Relaxed structures: Fm-3m BaO(100) on P-3m1 La2O3(0001)

5 cells of BaO(100) on 6 of La2O3(0001), with [011] along [11-20]; the film is strained by +4.5% and +0.6% in the plane and −1.4% along its normal. The learned potential PET-MAD placed the film on the substrate, for up to three pairs of terminations. DFT then relaxed up to 6 Å on each side of the interface, with the rest of the substrate held and the rest of the film rigid, and the same atoms of each slab alone.

The interface (35 Ba, 36 La and 89 O atoms), relaxed in r2SCAN+rVV10:
160
Lattice="3.9241 0 0 0 20.3902 0 0 0 50.4" pbc="T T F"
O 3.923 2.262 7.516
O 1.961 5.66 7.516
O 3.923 9.059 7.516
O 1.961 12.457 7.516
O 3.923 15.856 7.516
O 1.961 19.254 7.516
La 1.959 1.127 8.145
La 3.921 4.525 8.145
La 1.959 7.924 8.145
La 3.921 11.322 8.145
La 1.959 14.72 8.145
La 3.921 18.119 8.145
O 0.003 0.007 9.68
O 1.965 3.405 9.68
O 0.003 6.803 9.68
O 1.965 10.202 9.68
O 0.003 13.6 9.68
O 1.965 16.998 9.68
La 3.921 2.263 11.174
La 1.959 5.662 11.174
La 3.921 9.06 11.174
La 1.959 12.459 11.174
La 3.921 15.857 11.174
La 1.959 19.255 11.174
O 1.964 1.134 11.847
O 0.002 4.532 11.847
O 1.964 7.93 11.847
O 0.002 11.329 11.847
O 1.964 14.727 11.847
O 0.002 18.126 11.847
O 0 2.266 13.613
O 1.962 5.664 13.613
O 0 9.062 13.613
O 1.962 12.461 13.613
O 0 15.859 13.613
O 1.962 19.257 13.613
La 1.962 1.133 14.271
La 0 4.531 14.271
La 1.962 7.929 14.271
La 0 11.328 14.271
La 1.962 14.726 14.271
La 0 18.125 14.271
O 0 0 15.762
O 1.962 3.398 15.762
O 0 6.797 15.762
O 1.962 10.195 15.762
O 0 13.593 15.762
O 1.962 16.992 15.762
La 0 2.266 17.252
La 1.962 5.664 17.252
La 0 9.062 17.252
La 1.962 12.461 17.252
La 0 15.859 17.252
La 1.962 19.257 17.252
O 1.962 1.133 17.91
O 0 4.531 17.91
O 1.962 7.929 17.91
O 0 11.328 17.91
O 1.962 14.726 17.91
O 0 18.125 17.91
O 1.954 5.681 19.703
O 0.006 9.097 19.678
O 1.956 12.486 19.666
O 3.868 15.849 19.668
O 1.993 19.216 19.728
O 0.034 2.247 19.8
La 1.972 7.944 20.256
La 3.915 11.401 20.287
La 3.919 4.477 20.367
La 1.908 14.783 20.366
La 0.044 18.118 20.443
La 1.996 1.027 20.52
O 0.012 6.939 21.788
O 1.955 10.283 21.765
O 0.231 20.26 21.824
O 0.054 13.512 21.929
O 1.602 16.684 21.923
O 1.859 3.746 22.021
La 0.056 9.141 23.07
La 1.928 5.909 23.174
La 1.902 12.361 23.292
La 0.146 15.73 23.566
La 1.352 19.382 23.825
La 0.373 2.667 23.861
O 2.04 8.191 23.934
O 2.296 1.295 24.022
O 3.893 5.016 24.116
O 3.83 11.234 24.059
O 3.365 17.96 24.064
O 2.111 14.461 24.216
O 0.656 2.947 26.213
O 0.934 19.643 26.162
Ba 2.665 9.318 26.494
Ba 3.402 13.304 26.514
Ba 3.095 5.431 26.615
Ba 2.683 17.43 26.621
Ba 2.697 1.119 26.672
O 0.598 15.739 26.655
O 0.979 7.245 26.843
O 1.474 11.566 26.835
O 2.907 1.21 29.35
Ba 0.935 3.238 29.302
O 2.953 5.12 29.281
O 2.902 9.32 29.271
Ba 0.926 11.382 29.296
O 3.049 13.543 29.306
Ba 1.035 15.41 29.259
O 2.879 17.702 29.335
Ba 0.882 19.516 29.345
Ba 0.937 7.381 29.352
Ba 2.912 1.2 32.014
O 0.95 3.239 32.014
Ba 2.912 5.278 32.014
O 0.95 7.317 32.014
Ba 2.912 9.356 32.014
O 0.95 11.395 32.014
Ba 2.912 13.434 32.014
O 0.95 15.473 32.014
Ba 2.912 17.512 32.014
O 0.95 19.552 32.014
O 2.912 1.2 34.733
Ba 0.95 3.239 34.733
O 2.912 5.278 34.733
Ba 0.95 7.317 34.733
O 2.912 9.356 34.733
Ba 0.95 11.395 34.733
O 2.912 13.434 34.733
Ba 0.95 15.473 34.733
O 2.912 17.512 34.733
Ba 0.95 19.552 34.733
Ba 2.912 1.2 37.453
O 0.95 3.239 37.453
Ba 2.912 5.278 37.453
O 0.95 7.317 37.453
Ba 2.912 9.356 37.453
O 0.95 11.395 37.453
Ba 2.912 13.434 37.453
O 0.95 15.473 37.453
Ba 2.912 17.512 37.453
O 0.95 19.552 37.453
O 2.898 1.2 40.247
Ba 0.955 3.243 40.19
O 2.898 5.279 40.247
Ba 0.955 7.321 40.19
O 2.898 9.357 40.247
Ba 0.955 11.399 40.19
O 2.898 13.435 40.247
Ba 0.955 15.477 40.19
O 2.898 17.513 40.247
Ba 0.955 19.555 40.19
O 0.94 3.227 42.743
O 0.94 7.305 42.743
O 0.94 11.383 42.743
O 0.94 15.461 42.743
O 0.94 19.539 42.743
Ba 2.91 1.199 42.86
Ba 2.91 5.277 42.86
Ba 2.91 9.355 42.86
Ba 2.91 13.433 42.86
Ba 2.91 17.511 42.86

The strained slab of Fm-3m BaO(100) alone (35 Ba and 35 O atoms), relaxed in r2SCAN+rVV10:
70
Lattice="3.9241 0 0 0 20.3902 0 0 0 30.24" pbc="T T F"
Ba 2.882 1.265 7.01
Ba 2.9 5.342 7.011
Ba 2.93 9.421 7.01
Ba 2.93 13.499 7.01
Ba 2.898 17.577 7.011
O 0.923 3.077 7.129
O 0.928 7.155 7.13
O 0.955 11.233 7.129
O 0.97 15.31 7.129
O 0.947 19.389 7.129
O 2.896 1.221 9.614
O 2.902 5.298 9.614
O 2.917 9.378 9.615
O 2.921 13.455 9.614
O 2.907 17.533 9.614
Ba 0.938 3.284 9.679
Ba 0.955 7.363 9.679
Ba 0.963 11.44 9.68
Ba 0.951 15.517 9.679
Ba 0.935 19.597 9.679
Ba 2.914 1.222 12.408
O 0.952 3.261 12.408
Ba 2.914 5.3 12.408
O 0.952 7.339 12.408
Ba 2.914 9.378 12.408
O 0.952 11.417 12.408
Ba 2.914 13.456 12.408
O 0.952 15.495 12.408
Ba 2.914 17.534 12.408
O 0.952 19.573 12.408
O 2.914 1.222 15.127
Ba 0.952 3.261 15.127
O 2.914 5.3 15.127
Ba 0.952 7.339 15.127
O 2.914 9.378 15.127
Ba 0.952 11.417 15.127
O 2.914 13.456 15.127
Ba 0.952 15.495 15.127
O 2.914 17.534 15.127
Ba 0.952 19.573 15.127
Ba 2.914 1.222 17.846
O 0.952 3.261 17.846
Ba 2.914 5.3 17.846
O 0.952 7.339 17.846
Ba 2.914 9.378 17.846
O 0.952 11.417 17.846
Ba 2.914 13.456 17.846
O 0.952 15.495 17.846
Ba 2.914 17.534 17.846
O 0.952 19.573 17.846
O 2.901 1.222 20.641
Ba 0.957 3.265 20.583
O 2.901 5.3 20.641
Ba 0.957 7.343 20.583
O 2.901 9.378 20.641
Ba 0.957 11.421 20.583
O 2.901 13.456 20.641
Ba 0.957 15.499 20.583
O 2.901 17.534 20.641
Ba 0.957 19.577 20.583
O 0.942 3.248 23.136
O 0.942 7.326 23.136
O 0.942 11.404 23.136
O 0.942 15.482 23.136
O 0.942 19.56 23.136
Ba 2.912 1.22 23.254
Ba 2.912 5.298 23.254
Ba 2.912 9.377 23.254
Ba 2.912 13.455 23.254
Ba 2.912 17.533 23.254
